Relaxed surfaces of KVGe2O6 (C2/c)

Miller indices refer to the conventional cell with roughly a = 10.2 Å, b = 9.1 Å, c = 5.5 Å, beta = 105.0°. A slab's termination, or an adsorbate's site, needn't be the most stable one. Unless it was free, the lattice is the bulk crystal's, which may come from another functional.

A (110) slab (8 Ge, 4 K, 24 O and 4 V atoms, net moment 4 μB), relaxed in r2SCAN+U:
40
Lattice="5.5521 0 0 1.3022 6.7167 0 0 0 27.3704" pbc="T T F"
Ge 5.786 4.847 7.743
K 5.555 1.308 7.823
O 1.554 3.583 8.081
O 2.49 0.359 8.167
O 4.447 3.636 8.166
Ge 2.971 3.605 9.092
O 5.83 5.902 9.442
V 2.682 0.195 9.759
O 2.967 5.127 10.066
O 3.012 2.197 10.159
O 0.985 0.732 10.595
V 1.288 5.676 10.947
O 0.873 3.818 11.078
Ge 1.24 2.194 11.58
O 5.052 6.576 11.621
K 4.131 4.26 12.305
O 5.394 1.993 12.74
O 2.526 2.084 12.784
O 1.74 5.818 12.772
Ge 3.948 1.031 12.899
Ge 1.586 5.308 14.459
O 3.792 0.528 14.587
O 3.014 4.266 14.573
O 5.691 4.349 14.623
K 1.417 2.086 15.059
O 1.787 6.484 15.736
Ge 4.288 4.15 15.79
O 4.67 2.522 16.275
V 4.265 0.667 16.409
O 4.567 5.62 16.764
O 2.57 4.142 17.184
O 2.583 1.216 17.302
V 2.872 6.165 17.602
O 5.282 0.45 17.92
Ge 2.589 2.742 18.264
O 1.107 2.73 19.178
O 3.06 5.972 19.193
O 4 2.767 19.281
K 5.547 5.049 19.548
Ge 5.328 1.509 19.613

A (110) slab (8 Ge, 4 K, 24 O and 4 V atoms, net moment 4 μB), relaxed in r2SCAN+U:
40
Lattice="5.5521 0 0 1.3022 6.7167 0 0 0 27.3704" pbc="T T F"
Ge 5.907 4.907 6.457
K 5.554 1.407 6.675
O 4.46 3.816 6.759
O 2.493 0.327 6.913
O 1.576 3.577 6.907
Ge 3.07 3.632 7.805
O 5.881 5.939 8.211
V 2.756 0.259 8.497
O 3.333 2.173 8.753
O 3.006 5.148 8.812
O 1.035 0.803 9.353
V 1.34 5.688 9.681
O 0.93 3.808 9.882
Ge 1.102 2.184 10.449
O 5.083 6.557 10.395
K 4.096 4.233 11.006
O 2.498 2.089 11.513
O 1.855 5.874 11.511
O 5.313 1.985 11.602
Ge 3.87 0.986 11.695
Ge 1.679 5.36 13.18
O 5.788 4.362 13.272
O 3.694 0.472 13.363
O 3.052 4.257 13.362
K 1.453 2.113 13.867
Ge 4.447 4.163 14.426
O 1.768 6.506 14.479
O 4.62 2.538 14.992
V 4.209 0.66 15.193
O 4.514 5.544 15.522
O 2.543 1.2 16.062
O 2.217 4.175 16.12
V 2.793 6.089 16.376
O 5.219 0.408 16.663
Ge 2.479 2.715 17.068
O 3.972 2.77 17.968
O 3.055 6.02 17.96
O 1.089 2.533 18.114
K 5.545 4.94 18.197
Ge 5.194 1.441 18.418

A (110) slab with H2O added as an adsorbate (8 Ge, 2 H, 4 K, 25 O and 4 V atoms, net moment 4 μB), relaxed in r2SCAN+U with the first 13 atoms held:
43
Lattice="5.5521 0 0 1.3022 6.7167 0 0 0 27.3704" pbc="T T F"
Ge 5.907 4.907 6.457
K 5.554 1.407 6.675
O 4.46 3.816 6.759
O 2.493 0.327 6.913
O 1.576 3.577 6.907
Ge 3.07 3.632 7.805
O 5.881 5.939 8.211
V 2.756 0.259 8.497
O 3.333 2.173 8.753
O 3.006 5.148 8.812
O 1.035 0.803 9.353
V 1.34 5.688 9.681
O 0.93 3.808 9.882
Ge 1.137 2.19 10.44
O 5.089 6.579 10.364
K 4.123 4.279 11.09
O 2.545 2.115 11.489
O 5.355 1.996 11.601
O 1.767 5.846 11.563
Ge 3.912 0.992 11.678
Ge 1.571 5.339 13.23
O 3.726 0.43 13.313
O 3.025 4.322 13.401
O 5.732 4.309 13.507
K 1.528 2.088 13.818
O 1.744 6.513 14.544
Ge 4.283 4.236 14.641
O 4.664 2.477 14.988
V 4.407 0.731 15.156
O 4.638 5.746 15.54
O 2.803 4.177 16.01
O 2.604 1.279 16.077
V 2.983 6.279 16.468
O 5.397 0.479 16.803
Ge 2.607 2.76 17.078
O 1.047 2.872 17.834
O 3.285 6.082 18.044
O 3.931 2.688 18.209
Ge 5.405 1.523 18.418
K 5.58 5.009 19.006
H 2.81 5.181 19.513
H 2.837 3.692 19.823
O 2.559 4.539 20.2

A (110) slab with NH3 added as an adsorbate (8 Ge, 3 H, 4 K, 1 N, 24 O and 4 V atoms, net moment 4 μB), relaxed in r2SCAN+U with the first 13 atoms held:
44
Lattice="5.5521 0 0 1.3022 6.7167 0 0 0 27.3704" pbc="T T F"
Ge 5.907 4.907 6.457
K 5.554 1.407 6.675
O 4.46 3.816 6.759
O 2.493 0.327 6.913
O 1.576 3.577 6.907
Ge 3.07 3.632 7.805
O 5.881 5.939 8.211
V 2.756 0.259 8.497
O 3.333 2.173 8.753
O 3.006 5.148 8.812
O 1.035 0.803 9.353
V 1.34 5.688 9.681
O 0.93 3.808 9.882
O 5.062 6.574 10.332
Ge 1.149 2.193 10.438
K 4.073 4.305 11.14
O 1.705 5.867 11.546
Ge 3.931 0.988 11.626
O 5.342 2.032 11.575
O 2.52 2.064 11.561
O 3.982 0.252 13.219
Ge 1.331 5.523 13.249
O 2.852 4.486 13.413
O 5.623 4.323 13.578
K 1.467 2.179 13.883
Ge 4.117 4.304 14.622
O 1.694 6.56 14.681
O 4.483 2.48 14.891
V 4.344 0.77 15.254
O 4.536 5.804 15.569
O 2.723 4.188 16.013
O 2.545 1.319 16.208
V 2.871 6.34 16.495
O 5.292 0.621 16.877
Ge 2.599 2.834 17.157
O 1.069 2.958 17.963
O 3.04 6.007 18.066
O 3.972 2.837 18.217
Ge 5.382 1.661 18.511
K 5.53 5.222 18.624
H 3.468 6.694 20.207
N 4.264 6.575 20.832
H 3.395 0.774 20.903
H 3.88 6.37 21.748

A (110) slab with NH3 added as an adsorbate (8 Ge, 3 H, 4 K, 1 N, 24 O and 4 V atoms, net moment 4 μB), relaxed in r2SCAN+U with the first 13 atoms held:
44
Lattice="5.5521 0 0 1.3022 6.7167 0 0 0 27.3704" pbc="T T F"
Ge 5.907 4.907 6.457
K 5.554 1.407 6.675
O 4.46 3.816 6.759
O 2.493 0.327 6.913
O 1.576 3.577 6.907
Ge 3.07 3.632 7.805
O 5.881 5.939 8.211
V 2.756 0.259 8.497
O 3.333 2.173 8.753
O 3.006 5.148 8.812
O 1.035 0.803 9.353
V 1.34 5.688 9.681
O 0.93 3.808 9.882
Ge 1.133 2.188 10.444
O 5.088 6.578 10.366
K 4.125 4.27 11.071
O 2.54 2.112 11.496
O 5.353 1.993 11.606
O 1.773 5.854 11.554
Ge 3.909 0.989 11.682
Ge 1.583 5.346 13.219
O 3.726 0.421 13.317
O 3.048 4.344 13.378
O 5.749 4.312 13.495
K 1.556 2.106 13.845
O 1.759 6.519 14.533
Ge 4.296 4.243 14.625
O 4.67 2.48 14.961
V 4.423 0.736 15.149
O 4.673 5.721 15.569
O 2.793 4.158 15.969
O 2.65 1.262 16.108
V 2.981 6.271 16.457
O 5.428 0.509 16.787
Ge 2.702 2.764 17.083
O 1.2 2.837 17.939
O 3.187 6.002 18.03
O 4.104 2.768 18.1
Ge 5.474 1.548 18.42
K 5.648 5.113 18.527
H 3.655 6.532 20.23
N 4.462 6.369 20.827
H 3.621 0.549 20.928
H 4.102 6.121 21.741

A (110) slab (8 Ge, 4 K, 24 O and 4 V atoms, net moment 4 μB), relaxed in r2SCAN+U with the first 13 atoms held:
40
Lattice="5.5521 0 0 1.3022 6.7167 0 0 0 27.3704" pbc="T T F"
Ge 5.907 4.907 6.457
K 5.554 1.407 6.675
O 4.46 3.816 6.759
O 2.493 0.327 6.913
O 1.576 3.577 6.907
Ge 3.07 3.632 7.805
O 5.881 5.939 8.211
V 2.756 0.259 8.497
O 3.333 2.173 8.753
O 3.006 5.148 8.812
O 1.035 0.803 9.353
V 1.34 5.688 9.681
O 0.93 3.808 9.882
Ge 1.133 2.188 10.444
O 5.087 6.578 10.367
K 4.124 4.27 11.07
O 2.54 2.111 11.497
O 5.353 1.994 11.607
O 1.773 5.855 11.553
Ge 3.909 0.989 11.682
Ge 1.582 5.347 13.218
O 3.726 0.422 13.318
O 3.047 4.345 13.377
O 5.748 4.314 13.495
K 1.557 2.108 13.847
O 1.759 6.521 14.532
Ge 4.294 4.244 14.624
O 4.67 2.482 14.961
V 4.425 0.738 15.149
O 4.677 5.718 15.573
O 2.788 4.16 15.967
O 2.653 1.263 16.111
V 2.984 6.272 16.459
O 5.428 0.507 16.787
Ge 2.705 2.766 17.085
O 1.203 2.838 17.942
O 3.2 5.994 18.028
O 4.117 2.787 18.086
Ge 5.47 1.55 18.428
K 5.657 5.122 18.424
